Relaxed structures: Fm-3m Au(100) on Fm-3m HgF2(100)

9 cells of Au(100) on 5 of HgF2(100), with [01-1] along [01-3]; the film is strained by +0.4% and +0.4% in the plane and −0.7% along its normal. The learned potential PET-MAD placed the film on the substrate, for up to three pairs of terminations. DFT then relaxed up to 6 Å on each side of the interface, with the rest of the substrate held and the rest of the film rigid, and the same atoms of each slab alone.

The interface (Au54F80Hg40), relaxed in r2SCAN+rVV10:
174
Lattice="3.9174 7.8347 0 -7.8347 3.9174 0 0 0 48" pbc="T T F"
F -5.895 4.427 7.368
F -1.977 4.427 7.368
F 1.94 4.427 7.368
F -1.977 8.344 7.368
F 1.94 8.344 7.368
Hg -1.966 2.237 8.495
Hg -5.883 6.154 8.495
Hg -1.966 6.154 8.495
Hg 1.951 6.154 8.495
Hg -1.966 10.072 8.495
F -0.007 1.932 9.919
F -3.925 5.849 9.919
F -0.007 5.849 9.919
F -3.925 9.766 9.919
F -0.007 9.766 9.919
F -5.882 3.822 9.967
F -1.964 3.822 9.967
F -5.882 7.74 9.967
F -1.964 7.74 9.967
F 1.953 7.74 9.967
Hg -3.919 3.913 11.32
Hg -0.002 3.914 11.32
Hg -3.919 7.831 11.32
Hg -0.002 7.831 11.32
Hg 3.916 7.831 11.32
F -3.917 1.959 12.702
F 0 1.959 12.702
F -5.876 3.917 12.702
F -1.959 3.917 12.702
F 1.959 3.917 12.702
F -3.917 5.876 12.702
F 0 5.876 12.702
F -1.959 7.835 12.702
F 1.959 7.835 12.702
F -3.917 9.793 12.702
Hg -1.959 1.959 14.087
Hg -5.876 5.876 14.087
Hg -1.959 5.876 14.087
Hg 1.959 5.876 14.087
Hg -1.959 9.793 14.087
F -3.917 1.959 15.472
F 0 1.959 15.472
F -5.876 3.917 15.472
F -1.959 3.917 15.472
F 1.959 3.917 15.472
F -3.917 5.876 15.472
F 0 5.876 15.472
F -1.959 7.835 15.472
F 1.959 7.835 15.472
F -3.917 9.793 15.472
Hg 0 0 16.857
Hg -3.917 3.917 16.857
Hg 0 3.917 16.857
Hg -3.917 7.835 16.857
Hg 0 7.835 16.857
F -3.917 1.959 18.242
F 0 1.959 18.242
F -5.876 3.917 18.242
F -1.959 3.917 18.242
F 1.959 3.917 18.242
F -3.917 5.876 18.242
F 0 5.876 18.242
F -1.959 7.835 18.242
F 1.959 7.835 18.242
F -3.917 9.793 18.242
Hg -1.959 1.959 19.627
Hg -5.876 5.876 19.627
Hg -1.959 5.876 19.627
Hg 1.959 5.876 19.627
Hg -1.959 9.793 19.627
F -3.917 1.959 21.012
F 0 1.959 21.012
F -5.876 3.917 21.012
F -1.959 3.917 21.012
F 1.959 3.917 21.012
F -3.917 5.876 21.012
F 0 5.876 21.012
F -1.959 7.835 21.012
F 1.959 7.835 21.012
F -3.917 9.793 21.012
Hg 0 0 22.397
Hg -3.917 3.917 22.397
Hg 0 3.917 22.397
Hg -3.917 7.835 22.397
Hg 0 7.835 22.397
F 0.001 5.892 23.666
F -5.851 7.81 23.726
F -1.986 7.858 23.733
F -0.002 1.945 23.766
F -5.872 3.904 23.825
F -1.979 3.917 23.771
F -3.962 5.854 23.804
F 1.978 7.824 23.849
F -3.881 9.82 23.812
F 0.018 9.783 23.794
Hg -2.039 5.886 25.09
Hg 2.046 5.88 25.12
Hg -1.952 1.939 25.186
Hg -5.893 5.86 25.188
Hg -1.92 9.808 25.207
F 0.007 5.839 26.218
F -2.06 7.815 26.42
F -5.809 7.878 26.421
F -0.002 1.895 26.504
F -2.12 3.949 26.477
F 0.055 9.743 26.568
F -5.885 3.898 26.662
F -4.001 5.882 26.697
F 2.043 7.806 26.744
F -3.867 9.839 26.712
Hg -0.067 3.985 27.653
Hg -0.012 7.65 27.705
Hg -3.927 3.951 28.028
Hg -3.947 7.877 27.969
Hg -7.75 3.905 28.122
F -1.514 5.915 28.388
F 1.366 5.691 28.58
F -1.564 2.502 28.712
F -1.491 9.125 28.743
F -6.315 6.578 28.752
Au -5.687 4.114 30.191
Au 2.213 6.958 30.33
Au -3.257 9.409 30.259
Au -0.313 1.547 30.439
Au -3.159 2.877 30.433
Au -4.338 6.733 30.397
Au 0.817 4.221 30.544
Au -1.8 5.442 30.519
Au -0.349 8.054 30.514
Au -1.118 3.515 32.426
Au -3.749 4.834 32.422
Au -6.274 6.15 32.417
Au 0.244 6.169 32.428
Au -2.424 7.5 32.371
Au -4.998 8.792 32.384
Au 1.547 8.806 32.419
Au -1.158 10.064 32.365
Au -3.668 11.372 32.367
Au -0.431 1.597 34.434
Au -3.065 2.89 34.431
Au -5.67 4.2 34.429
Au 0.875 4.217 34.426
Au -1.745 5.513 34.402
Au -4.353 6.821 34.429
Au 2.19 6.831 34.42
Au -0.446 8.117 34.424
Au -3.054 9.432 34.414
Au -1.092 3.554 36.452
Au -3.703 4.86 36.452
Au -6.315 6.166 36.452
Au 0.214 6.166 36.452
Au -2.397 7.471 36.452
Au -5.009 8.777 36.452
Au 1.52 8.777 36.452
Au -1.092 10.083 36.452
Au -3.703 11.389 36.452
Au -0.444 1.587 38.501
Au -3.056 2.892 38.501
Au -5.668 4.198 38.501
Au 0.861 4.198 38.501
Au -1.75 5.504 38.501
Au -4.362 6.81 38.501
Au 2.167 6.81 38.501
Au -0.444 8.115 38.501
Au -3.056 9.421 38.501
Au -1.096 3.545 40.521
Au -3.708 4.851 40.521
Au -6.319 6.157 40.521
Au 0.21 6.157 40.521
Au -2.402 7.463 40.521
Au -5.013 8.769 40.521
Au 1.516 8.769 40.521
Au -1.096 10.074 40.521
Au -3.708 11.38 40.521

The strained slab of Fm-3m Au(100) alone (Au54), relaxed in r2SCAN+rVV10:
54
Lattice="3.9174 7.8347 0 -7.8347 3.9174 0 0 0 24" pbc="T T F"
Au -0.431 1.587 7.014
Au -3.043 2.893 7.014
Au -5.654 4.198 7.014
Au 0.875 4.198 7.013
Au -1.737 5.504 7.013
Au -4.349 6.81 7.014
Au 2.181 6.81 7.014
Au -0.431 8.116 7.014
Au -3.043 9.422 7.014
Au -1.084 3.546 8.984
Au -3.696 4.852 8.984
Au -6.308 6.158 8.984
Au 0.222 6.158 8.984
Au -2.39 7.463 8.984
Au -5.002 8.769 8.984
Au 1.527 8.769 8.984
Au -1.084 10.075 8.984
Au -3.696 11.381 8.984
Au -0.432 1.589 11.001
Au -3.043 2.894 11
Au -5.655 4.2 11
Au 0.874 4.2 11
Au -1.738 5.506 11
Au -4.349 6.812 11
Au 2.18 6.812 11
Au -0.432 8.117 11
Au -3.043 9.423 11
Au -1.085 3.547 13.02
Au -3.697 4.853 13.02
Au -6.308 6.159 13.02
Au 0.221 6.159 13.02
Au -2.391 7.465 13.02
Au -5.003 8.771 13.02
Au 1.526 8.771 13.02
Au -1.085 10.076 13.02
Au -3.697 11.382 13.02
Au -0.438 1.58 15.07
Au -3.05 2.886 15.07
Au -5.661 4.192 15.07
Au 0.868 4.191 15.07
Au -1.744 5.497 15.07
Au -4.355 6.803 15.07
Au 2.174 6.803 15.07
Au -0.438 8.109 15.07
Au -3.05 9.415 15.07
Au -1.089 3.539 17.09
Au -3.701 4.845 17.09
Au -6.313 6.15 17.09
Au 0.216 6.15 17.09
Au -2.395 7.456 17.09
Au -5.007 8.762 17.09
Au 1.522 8.762 17.09
Au -1.089 10.068 17.09
Au -3.701 11.374 17.09
